Computed properties of Mg3Ni3As4 (P-43m)

Mg3Ni3As4 was modelled from Mg3Cu3As4 (P-43m; itself a randomly generated crystal) by replacing Cu by Ni.

Method
Our DFT code relaxed the cell in PBEsol, with our DFT code's soft PAW datasets, plane waves to 420 eV, Gaussian smearing of 0.1 eV. A copy was also relaxed with the machine-learned potential MACE-MPA-0.

Computing times, on virtual CPUs of a shared Intel Xeon (Granite Rapids) server
Method | k-points | One run
PBEsol (our DFT code) | 6×6×6 | 96 s on 1 CPU
revTPSS (VASP) | 6×6×6 | not given
MACE-MPA-0 | n/a | under 1 s on 1 CPU
One run is the wall time to compute the 10-atom cell from scratch, at fixed geometry with those k-points, plus any analysis of its bands, orbitals and charges, which differs between methods.

The density of states is a broadened average over interpolated bands, and can be 20% or more from the value at the Fermi level itself. PBEsol: This metal's shear constants change too much with the k-mesh or smearing to give. The properties listed below are for a state with no moment on Ni.

Properties
Property | Method and value
Formation energy (eV/atom) | PBEsol gives −0.294, MACE-MPA-0 gives −0.281
Volume per atom (Å³) | PBEsol gives 18.04, MACE-MPA-0 gives 18.82
Bulk modulus (GPa) | PBEsol gives 89, MACE-MPA-0 gives 83
Density of states at E_F (states/eV per atom) | PBEsol gives 0.52
Highest phonon at Γ (cm⁻¹) | PBEsol gives 295, MACE-MPA-0 gives 264

It has no band gap in PBEsol, and the states at the Fermi level are mainly As p and Ni d. With 8×8×8 k-points in place of 6×6×6, PBEsol gives a density of states at E_F of 0.47 states/eV per atom.

Stability
At 0 K, PBEsol finds no imaginary vibration at the zone centre.

Structure
data_Mg3Ni3As4
_symmetry_space_group_name_H-M 'P-43m'
_symmetry_Int_Tables_number 215
_cell_length_a 5.651
_cell_length_b 5.651
_cell_length_c 5.651
_cell_angle_alpha 90
_cell_angle_beta 90
_cell_angle_gamma 90
loop_
_atom_site_label
_atom_site_fract_x
_atom_site_fract_y
_atom_site_fract_z
Mg1 0 0 0.5
Ni1 0 0.5 0.5
As1 0.3055 0.3055 0.3055